Relaxed point defects in MoO3 (Pnma)

Each is one defect in a periodic cell, named by the atoms that it adds and removes. Nearby atoms may have rearranged, and its site needn't be the most stable one. Unless it was free, the lattice is the bulk crystal's, which may come from another functional.

Mo in place of one O atom (Mo33O95, charge -2), loosely relaxed in r2SCAN+rVV10:
128
Lattice="0 7.3546 -7.813 0 -7.3546 -7.813 -13.7665 0 0" pbc="T T T"
O -3.774 0.925 -13.766
O -1.224 -0.923 -13.717
O -6.016 -0.903 -13.575
O -10.042 -0.821 -13.558
O -12.481 0.92 -13.626
Mo -8.38 -0.95 -13.429
Mo -5.415 0.92 -13.398
Mo -1.452 -0.92 -11.969
Mo -1.451 2.757 -11.969
O -3.108 -0.904 -11.807
O -3.106 2.743 -11.807
O -5.653 -2.767 -11.709
O -0.893 -2.758 -11.713
O -12.852 -0.918 -11.727
O -0.895 0.918 -11.724
O -12.85 2.752 -11.722
O -10.658 -2.725 -11.647
O -8.095 -0.79 -11.637
O -10.67 0.918 -11.571
O -5.557 0.924 -11.615
O -8.097 2.629 -11.637
Mo -12.311 -2.752 -11.442
Mo -12.325 0.917 -11.424
Mo -8.407 -4.522 -9.92
Mo -5.416 -2.756 -9.932
Mo -5.416 4.596 -9.932
O -6.022 -4.621 -9.774
O -1.211 -4.607 -9.814
O -10.066 -4.521 -9.784
O -3.753 -2.774 -9.822
O -7.853 -2.748 -9.777
O -1.23 -0.922 -9.81
O -1.23 2.758 -9.81
O -7.85 4.587 -9.776
O -3.754 4.615 -9.822
O -12.509 -2.749 -9.708
O -10.03 -0.892 -9.699
O -5.946 -0.934 -9.715
O -12.561 0.915 -9.696
O -7.777 0.921 -9.652
O -3.702 0.92 -9.706
O -10.028 2.73 -9.695
O -5.947 2.774 -9.71
O -12.509 4.591 -9.708
Mo -8.37 -0.886 -9.636
Mo -5.359 0.92 -9.621
Mo -8.368 2.726 -9.625
Mo -1.436 -4.604 -8.063
Mo -1.441 -0.928 -8.059
Mo -1.441 2.764 -8.059
Mo -1.436 6.44 -8.062
O -3.089 -4.603 -7.908
O -3.094 -0.949 -7.885
O -3.094 2.785 -7.884
O -3.089 6.44 -7.906
O -10.605 -6.436 -7.751
O -5.806 -6.437 -7.789
O -0.862 -6.437 -7.803
O -8.197 -4.673 -7.786
O -12.811 -4.605 -7.825
O -5.667 -2.818 -7.824
O -0.875 -2.766 -7.817
O -12.838 -0.924 -7.81
O -8.152 -0.946 -7.78
O -5.618 0.918 -7.774
O -0.898 0.918 -7.807
O -12.839 2.758 -7.815
O -8.152 2.785 -7.774
O -0.876 4.602 -7.816
O -5.667 4.66 -7.822
O -12.811 6.438 -7.82
O -8.195 6.512 -7.782
O -10.645 -2.759 -7.698
O -10.666 0.92 -7.72
O -10.646 4.593 -7.696
Mo -12.268 -6.438 -7.54
Mo -12.302 -2.764 -7.529
Mo -12.321 0.917 -7.529
Mo -12.302 4.597 -7.529
Mo -7.619 -6.435 -7.416
Mo -5.446 -2.763 -6.037
Mo -5.444 4.6 -6.036
O -1.224 -4.595 -5.905
O -3.784 -2.771 -5.912
Mo -8.372 -0.905 -5.889
O -5.972 -0.935 -5.86
O -1.217 -0.927 -5.903
O -7.805 0.919 -5.888
Mo -5.388 0.919 -5.899
O -3.729 0.917 -5.891
Mo -8.372 2.745 -5.875
O -5.972 2.773 -5.863
O -1.216 2.763 -5.902
O -3.782 4.604 -5.91
O -6.025 -4.614 -5.767
O -12.535 -2.767 -5.8
O -7.823 -2.746 -5.823
O -10.032 -0.896 -5.812
O -12.53 0.921 -5.796
O -10.032 2.736 -5.807
O -12.536 4.596 -5.8
O -7.822 4.587 -5.82
O -10.043 -4.691 -5.746
Mo -8.381 -4.563 -5.611
Mo -1.441 -0.92 -4.154
Mo -1.441 2.756 -4.153
O -3.096 -0.907 -3.992
O -3.096 2.742 -3.993
O -0.891 -2.759 -3.9
O -5.654 -2.75 -3.897
O -12.828 -0.926 -3.911
O -8.15 -0.856 -3.893
O -5.639 0.921 -3.921
O -0.878 0.918 -3.909
O -8.149 2.695 -3.889
O -12.828 2.76 -3.906
O -10.656 -2.789 -3.833
O -10.652 0.917 -3.811
Mo -12.31 -2.768 -3.629
Mo -12.308 0.916 -3.628
Mo -8.404 -0.993 -2.115
Mo -5.414 0.92 -2.123
O -10.062 -0.996 -1.97
O -6.023 -0.894 -1.965
O -1.211 -0.913 -2
O -3.76 0.918 -1.969
O -12.516 0.914 -1.895
O -7.884 0.919 -1.776

Mo in place of one O atom (Mo33O95, charge -4, atomic moments summing to 1.8 μB), loosely relaxed in r2SCAN+rVV10:
128
Lattice="0 7.3546 -7.813 0 -7.3546 -7.813 -13.7665 0 0" pbc="T T T"
O -3.837 0.921 -13.797
O -1.231 -0.92 -13.705
O -10.057 -0.86 -13.555
O -6.015 -0.941 -13.571
O -12.465 0.918 -13.642
Mo -8.39 -0.949 -13.428
Mo -5.492 0.919 -13.434
Mo -1.456 -0.919 -11.943
Mo -1.455 2.755 -11.944
O -3.114 -0.901 -11.79
O -3.113 2.738 -11.794
O -5.651 -2.782 -11.705
O -0.897 -2.758 -11.718
O -10.64 -2.736 -11.657
O -12.859 -0.916 -11.71
O -0.897 0.918 -11.724
O -12.859 2.752 -11.708
O -8.097 -0.789 -11.63
O -10.656 0.918 -11.594
O -5.6 0.92 -11.631
O -8.098 2.626 -11.629
Mo -12.3 -2.752 -11.492
Mo -12.315 0.919 -11.471
Mo -8.395 -4.531 -9.92
Mo -5.414 -2.755 -9.923
Mo -5.415 4.596 -9.924
O -6.021 -4.615 -9.766
O -1.218 -4.605 -9.8
O -10.053 -4.532 -9.788
O -7.85 -2.751 -9.776
O -3.752 -2.772 -9.815
O -1.237 -0.922 -9.798
O -1.239 2.76 -9.798
O -7.852 4.589 -9.777
O -3.753 4.614 -9.817
O -12.497 -2.749 -9.721
O -10.031 -0.894 -9.705
O -5.948 -0.939 -9.72
O -12.538 0.916 -9.709
O -3.709 0.922 -9.719
O -10.031 2.729 -9.703
O -5.949 2.778 -9.72
O -12.497 4.586 -9.722
Mo -8.372 -0.888 -9.638
O -7.783 0.919 -9.642
Mo -5.364 0.92 -9.643
Mo -8.372 2.726 -9.637
Mo -1.437 -4.605 -8.033
Mo -1.441 -0.929 -8.031
Mo -1.441 2.764 -8.031
Mo -1.437 6.44 -8.033
O -3.093 -4.593 -7.887
O -3.098 -0.949 -7.867
O -3.099 2.785 -7.866
O -3.093 6.432 -7.889
O -10.569 -6.439 -7.757
O -5.821 -6.433 -7.801
O -0.867 -6.437 -7.807
O -8.192 -4.657 -7.773
O -12.811 -4.607 -7.808
O -5.659 -2.809 -7.82
O -0.874 -2.767 -7.817
O -8.15 -0.951 -7.777
O -12.848 -0.921 -7.792
O -5.621 0.921 -7.783
O -0.903 0.918 -7.812
O -12.849 2.757 -7.794
O -8.151 2.787 -7.776
O -5.66 4.649 -7.821
O -0.874 4.602 -7.817
O -12.812 6.443 -7.804
O -8.192 6.494 -7.775
O -10.631 -2.756 -7.727
O -10.652 0.917 -7.738
O -10.631 4.588 -7.728
Mo -12.244 -6.437 -7.587
Mo -12.291 -2.763 -7.581
Mo -12.312 0.918 -7.573
Mo -12.291 4.6 -7.581
Mo -7.661 -6.435 -7.398
Mo -5.441 -2.758 -6.026
Mo -5.441 4.597 -6.027
O -1.228 -4.597 -5.893
O -3.778 -2.76 -5.898
Mo -8.373 -0.908 -5.888
O -5.978 -0.93 -5.861
O -1.226 -0.924 -5.887
O -7.808 0.92 -5.89
Mo -5.39 0.92 -5.898
O -3.732 0.92 -5.892
Mo -8.373 2.746 -5.887
O -5.979 2.77 -5.864
O -1.225 2.762 -5.888
O -3.778 4.598 -5.899
O -6.015 -4.575 -5.755
O -12.511 -2.764 -5.814
O -7.817 -2.741 -5.813
O -10.032 -0.9 -5.822
O -12.514 0.919 -5.805
O -10.032 2.736 -5.818
O -12.511 4.595 -5.814
O -7.818 4.58 -5.815
O -10.057 -4.658 -5.742
Mo -8.391 -4.566 -5.616
Mo -1.442 -0.92 -4.123
Mo -1.441 2.756 -4.124
O -3.1 -0.9 -3.967
O -3.1 2.738 -3.969
O -0.897 -2.76 -3.905
O -5.651 -2.73 -3.892
O -12.836 -0.924 -3.888
O -8.149 -0.851 -3.889
O -5.64 0.923 -3.911
O -0.877 0.918 -3.909
O -8.148 2.692 -3.887
O -12.837 2.76 -3.886
O -10.64 -2.783 -3.845
O -10.634 0.917 -3.839
Mo -12.3 -2.766 -3.68
Mo -12.294 0.919 -3.675
Mo -8.395 -0.985 -2.108
Mo -5.42 0.92 -2.098
O -10.053 -0.988 -1.975
O -6.021 -0.899 -1.955
O -1.216 -0.912 -1.987
O -12.482 0.915 -1.903
O -3.765 0.919 -1.939
O -7.872 0.919 -1.793

Mo in place of one O atom (Mo33O95, charge +3, atomic moments summing to 0.9 μB), loosely relaxed in r2SCAN+rVV10:
128
Lattice="0 7.3546 -7.813 0 -7.3546 -7.813 -13.7665 0 0" pbc="T T T"
O -9.724 -0.374 -14.024
Mo -5.379 0.918 -13.905
O -1.238 -0.933 -13.752
O -12.267 0.919 -13.801
O -7.604 0.92 -13.746
O -3.734 0.92 -13.664
O -6.018 -0.948 -13.599
Mo -8.179 -0.962 -13.403
Mo -1.438 -0.929 -12.018
Mo -1.438 2.767 -12.017
O -5.672 -2.745 -11.751
O -12.837 -0.904 -11.767
O -3.092 -0.943 -11.836
O -0.88 0.918 -11.765
O -12.837 2.74 -11.763
O -3.092 2.778 -11.833
O -0.894 -2.764 -11.704
O -8.256 -0.894 -11.652
O -5.708 0.92 -11.744
O -8.258 2.733 -11.653
O -10.638 -2.757 -11.586
O -10.66 0.917 -11.597
Mo -12.307 -2.745 -11.424
Mo -12.316 0.917 -11.393
Mo -5.411 -2.71 -10.026
Mo -5.446 0.919 -10.018
Mo -5.412 4.548 -10.024
Mo -8.224 -4.547 -9.861
O -3.761 -2.735 -9.879
O -3.793 0.917 -9.895
O -3.762 4.576 -9.878
O -6.042 -4.563 -9.781
O -1.269 -4.592 -9.793
O -1.233 -0.887 -9.836
O -1.232 2.722 -9.837
O -12.53 -2.708 -9.703
O -7.916 -2.73 -9.709
O -6.006 -0.917 -9.732
O -12.526 0.916 -9.683
O -7.856 0.919 -9.705
O -6.006 2.755 -9.729
O -12.531 4.547 -9.703
O -7.917 4.569 -9.709
O -10.104 -0.863 -9.63
Mo -8.456 -0.879 -9.555
O -10.103 2.699 -9.628
Mo -8.455 2.717 -9.551
O -9.769 -5.142 -9.255
Mo -1.513 -4.511 -8.08
Mo -1.484 -0.88 -8.115
Mo -1.484 2.716 -8.116
Mo -1.513 6.347 -8.081
O -3.141 -0.854 -7.953
O -3.142 2.69 -7.956
O -3.17 -4.589 -7.91
O -12.964 -4.508 -7.851
O -3.17 6.427 -7.907
O -5.515 -6.436 -7.817
O -0.892 -6.437 -7.769
O -7.866 -4.806 -7.767
O -5.671 -2.757 -7.848
O -1.001 -2.712 -7.789
O -12.862 -0.913 -7.8
O -5.694 0.918 -7.842
O -0.898 0.918 -7.778
O -12.862 2.749 -7.803
O -1.003 4.548 -7.791
O -5.672 4.597 -7.847
O -12.965 6.344 -7.85
O -7.865 6.644 -7.762
Mo -8.877 -6.436 -7.747
O -10.663 -2.825 -7.676
O -8.205 -0.903 -7.724
O -10.68 0.92 -7.663
O -8.204 2.741 -7.722
O -10.664 4.661 -7.678
Mo -12.716 -6.437 -7.623
Mo -12.323 -2.747 -7.502
Mo -12.337 0.919 -7.468
Mo -12.324 4.582 -7.503
O -9.72 -5.145 -6.214
Mo -5.416 -2.712 -6.122
Mo -5.441 0.919 -6.118
Mo -5.416 4.55 -6.121
O -3.766 -2.719 -5.977
O -3.79 0.92 -5.967
O -3.766 4.554 -5.978
O -1.24 -4.588 -5.938
Mo -8.457 -0.88 -5.854
O -1.232 -0.89 -5.913
Mo -8.458 2.72 -5.85
O -1.234 2.729 -5.914
O -6.021 -4.569 -5.788
O -12.541 -2.734 -5.77
O -7.897 -2.748 -5.812
O -10.104 -0.877 -5.774
O -6.004 -0.917 -5.814
O -7.866 0.919 -5.793
O -10.105 2.715 -5.775
O -6.005 2.755 -5.817
O -12.541 4.567 -5.772
O -7.899 4.588 -5.811
O -12.534 0.92 -5.736
Mo -8.177 -4.553 -5.589
Mo -1.44 -0.907 -4.191
Mo -1.44 2.746 -4.191
O -3.096 -0.903 -4.014
O -3.096 2.74 -4.012
O -5.671 -2.773 -3.937
O -0.895 -2.752 -3.892
O -5.675 0.92 -3.933
O -10.638 -2.756 -3.771
O -12.824 -0.903 -3.833
O -8.26 -0.908 -3.817
O -10.627 0.916 -3.817
O -0.875 0.919 -3.842
O -12.823 2.74 -3.832
O -8.258 2.747 -3.819
Mo -12.307 -2.773 -3.611
Mo -12.27 0.918 -3.585
Mo -5.432 0.92 -2.214
O -3.779 0.916 -2.057
Mo -8.222 -0.969 -2.048
O -6.047 -0.953 -1.971
O -1.271 -0.925 -1.981
O -12.3 0.917 -1.785
O -7.623 0.92 -1.798
O -9.765 -0.368 -1.437

Mo in place of one O atom (Mo33O95, charge +1, atomic moments summing to 0.9 μB), loosely relaxed in r2SCAN+rVV10:
128
Lattice="0 7.3546 -7.813 0 -7.3546 -7.813 -13.7665 0 0" pbc="T T T"
O -1.23 -0.921 -13.722
O -3.663 0.958 -13.697
O -5.871 -0.941 -13.598
O -12.513 0.911 -13.61
O -9.966 -0.809 -13.535
Mo -8.314 -0.931 -13.424
Mo -5.286 0.821 -13.329
Mo -1.449 -0.923 -11.999
Mo -1.438 2.756 -11.995
O -5.612 -2.749 -11.751
O -3.112 -0.921 -11.823
O -3.092 2.742 -11.778
O -0.908 -2.756 -11.697
O -12.868 -0.916 -11.719
O -8.014 -0.765 -11.65
O -0.911 0.916 -11.701
O -12.854 2.759 -11.727
O -10.668 -2.72 -11.648
O -10.673 0.931 -11.569
O -5.518 0.93 -11.596
O -8.199 2.663 -11.633
Mo -12.323 -2.751 -11.433
Mo -12.331 0.92 -11.414
Mo -5.417 -2.762 -10.008
Mo -5.428 4.571 -10.006
Mo -8.419 -4.497 -9.946
O -3.772 4.601 -9.915
O -5.958 -4.611 -9.811
O -1.199 -4.603 -9.826
O -10.068 -4.51 -9.807
O -3.768 -2.756 -9.811
O -7.839 -2.734 -9.815
O -1.258 -0.923 -9.811
O -1.206 2.758 -9.814
O -12.521 -2.756 -9.706
O -10.022 -0.892 -9.734
O -5.954 -0.924 -9.701
O -12.565 0.921 -9.692
O -5.946 2.742 -9.7
O -12.523 4.593 -9.696
O -7.831 4.625 -9.716
Mo -8.374 -0.871 -9.64
O -7.815 0.94 -9.641
O -3.719 0.892 -9.649
Mo -8.405 2.745 -9.602
O -10.056 2.76 -9.629
Mo -5.369 0.91 -9.537
Mo -1.436 -4.604 -8.102
Mo -1.439 -0.933 -8.082
Mo -1.435 2.761 -8.091
Mo -1.442 6.435 -8.098
O -5.61 -6.366 -7.874
O -3.093 -4.613 -7.949
O -3.094 2.778 -7.92
O -5.642 4.624 -7.866
O -3.1 6.435 -7.914
O -0.897 -6.439 -7.791
O -12.837 -4.6 -7.815
O -8.237 -4.587 -7.79
O -5.787 -2.869 -7.832
O -0.892 -2.769 -7.797
O -3.091 -0.977 -7.846
O -12.862 -0.922 -7.821
O -8.182 -0.948 -7.76
O -0.918 0.916 -7.788
O -12.847 2.76 -7.809
O -8.128 2.792 -7.755
O -0.903 4.602 -7.795
O -12.848 6.437 -7.824
O -10.646 -6.433 -7.732
O -10.657 -2.736 -7.705
O -10.672 0.908 -7.711
O -5.646 0.895 -7.739
O -10.654 4.622 -7.664
O -8.036 6.725 -7.637
Mo -12.304 -6.436 -7.521
Mo -12.315 -2.759 -7.517
Mo -12.329 0.918 -7.517
Mo -12.315 4.603 -7.511
Mo -7.394 -6.212 -7.427
Mo -5.574 -2.818 -6.087
Mo -5.383 4.549 -6.117
O -6.301 -4.925 -5.955
O -3.729 4.537 -5.982
O -1.247 -4.593 -5.91
O -3.928 -2.983 -5.938
O -5.917 -0.988 -5.852
Mo -8.415 -0.875 -5.905
O -1.186 -0.932 -5.911
O -7.796 0.913 -5.87
O -3.716 0.914 -5.88
Mo -8.368 2.757 -5.884
O -1.223 2.759 -5.91
O -10.168 -4.624 -5.761
O -12.528 -2.755 -5.792
O -7.863 -2.735 -5.768
O -10.062 -0.873 -5.792
O -12.537 0.914 -5.79
Mo -5.365 0.893 -5.837
O -10.019 2.748 -5.81
O -5.935 2.753 -5.849
O -12.56 4.604 -5.791
O -7.789 4.616 -5.833
Mo -8.52 -4.508 -5.588
Mo -1.439 -0.931 -4.192
Mo -1.438 2.756 -4.185
O -3.102 -0.962 -4.057
O -3.096 2.762 -3.998
O -5.746 -2.888 -3.941
O -0.898 -2.761 -3.882
O -12.847 -0.924 -3.905
O -5.647 0.903 -3.92
O -0.916 0.913 -3.892
O -8.126 2.694 -3.897
O -12.847 2.757 -3.916
O -10.653 -2.751 -3.792
O -8.164 -0.814 -3.841
O -10.659 0.906 -3.78
Mo -12.314 -2.759 -3.608
Mo -12.319 0.918 -3.611
Mo -8.343 -0.947 -2.082
Mo -5.322 0.917 -2.123
O -3.671 0.893 -2.072
O -5.958 -0.906 -1.99
O -1.233 -0.921 -2.013
O -12.543 0.919 -1.888
O -9.984 -0.953 -1.844
O -7.812 0.971 -1.689

Mo in place of one O atom (Mo33O95, charge +5, atomic moments summing to 0.9 μB), loosely relaxed in r2SCAN+rVV10:
128
Lattice="0 7.3546 -7.813 0 -7.3546 -7.813 -13.7665 0 0" pbc="T T T"
Mo -5.359 0.938 -13.92
O -1.331 -0.924 -13.746
O -3.712 0.958 -13.734
O -5.953 -0.939 -13.57
O -9.622 -0.511 -13.625
O -7.607 0.917 -13.6
Mo -7.963 -1.054 -13.191
Mo -1.514 -0.937 -12.011
Mo -1.516 2.777 -12.01
O -12.955 -0.875 -11.777
O -3.167 -0.903 -11.817
O -10.869 0.897 -11.759
O -0.915 0.922 -11.773
O -12.932 2.713 -11.775
O -3.165 2.754 -11.788
O -0.967 -2.76 -11.697
O -5.616 -2.745 -11.747
O -10.711 -2.624 -11.662
O -5.677 0.958 -11.724
O -8.039 -1.057 -11.483
O -8.141 2.831 -11.474
Mo -12.362 -2.741 -11.444
Mo -12.484 0.915 -11.347
Mo -8.319 -4.562 -9.967
Mo -5.339 -2.717 -10.012
Mo -5.435 0.925 -9.99
Mo -5.41 4.563 -9.987
O -9.975 -4.601 -9.896
O -3.692 -2.663 -9.886
O -3.76 4.593 -9.891
O -1.315 -4.587 -9.778
O -1.246 -0.878 -9.824
O -3.788 0.922 -9.848
O -1.236 2.715 -9.824
O -5.818 -4.563 -9.721
O -12.556 -2.743 -9.699
O -5.988 -0.915 -9.711
O -6.005 2.777 -9.664
O -12.597 4.588 -9.694
O -9.982 -0.931 -9.597
O -12.502 0.916 -9.613
O -7.851 0.914 -9.649
O -7.959 4.667 -9.551
O -7.791 -2.82 -9.524
O -10.049 2.713 -9.537
Mo -8.34 -0.929 -9.414
Mo -8.401 2.746 -9.428
Mo -12.753 -6.429 -8.112
Mo -1.609 -4.51 -8.067
Mo -1.494 -0.884 -8.099
Mo -1.498 2.718 -8.103
Mo -1.601 6.351 -8.065
O -3.155 2.71 -7.963
O -8.373 -5.215 -7.913
O -3.267 -4.512 -7.933
O -3.149 -0.882 -7.943
O -3.257 6.361 -7.897
O -5.581 -6.441 -7.82
O -0.986 -6.432 -7.81
O -13.011 -4.63 -7.758
O -5.595 -2.716 -7.815
O -0.984 -2.731 -7.792
O -12.814 -0.93 -7.775
O -5.7 0.887 -7.815
O -0.898 0.919 -7.784
O -12.804 2.767 -7.775
O -5.609 4.628 -7.803
O -0.989 4.564 -7.79
O -13.036 6.472 -7.752
O -10.703 -2.906 -7.654
O -10.723 4.793 -7.678
O -7.938 6.71 -7.667
O -8.142 -0.9 -7.62
Mo -12.26 0.919 -7.637
O -10.604 0.902 -7.643
O -8.123 2.688 -7.647
Mo -12.359 -2.753 -7.517
Mo -12.378 4.601 -7.522
Mo -9.206 -6.69 -7.386
O -11.103 -6.458 -7.42
Mo -5.389 -2.695 -6.091
Mo -5.365 0.89 -6.105
Mo -5.311 4.508 -6.087
O -3.713 0.877 -6.04
O -3.663 4.505 -5.965
O -1.349 -4.594 -5.937
O -3.745 -2.713 -5.903
O -1.256 -0.9 -5.906
O -1.266 2.733 -5.904
O -7.827 4.593 -5.858
O -9.698 -5.096 -5.84
O -6.03 -4.571 -5.824
O -12.596 -2.784 -5.785
O -7.894 -2.817 -5.819
O -10.115 -0.944 -5.765
Mo -8.47 -0.926 -5.757
O -6.002 -0.921 -5.755
O -12.572 0.919 -5.825
Mo -8.432 2.689 -5.778
O -5.923 2.734 -5.826
O -12.611 4.617 -5.793
O -7.934 0.884 -5.679
O -10.078 2.756 -5.725
Mo -8.112 -4.571 -5.375
Mo -1.493 -0.908 -4.186
Mo -1.489 2.743 -4.182
O -3.149 -0.883 -4.025
Mo -12.32 0.912 -4.019
O -5.501 0.928 -3.954
O -3.145 2.709 -4.007
O -5.714 -2.779 -3.894
O -0.97 -2.761 -3.886
O -12.869 -0.943 -3.887
O -10.67 0.857 -3.871
O -0.904 0.918 -3.861
O -12.835 2.773 -3.885
O -8.024 2.9 -3.912
O -10.703 -2.811 -3.775
O -8.35 -1.008 -3.756
Mo -12.369 -2.77 -3.621
O -7.56 0.989 -2.17
Mo -5.339 0.975 -2.227
Mo -8.13 -0.859 -2.02
O -1.333 -0.936 -1.966
O -3.698 0.847 -1.981
O -12.527 0.91 -1.98
O -6.079 -0.914 -1.931
O -9.679 -0.111 -1.351
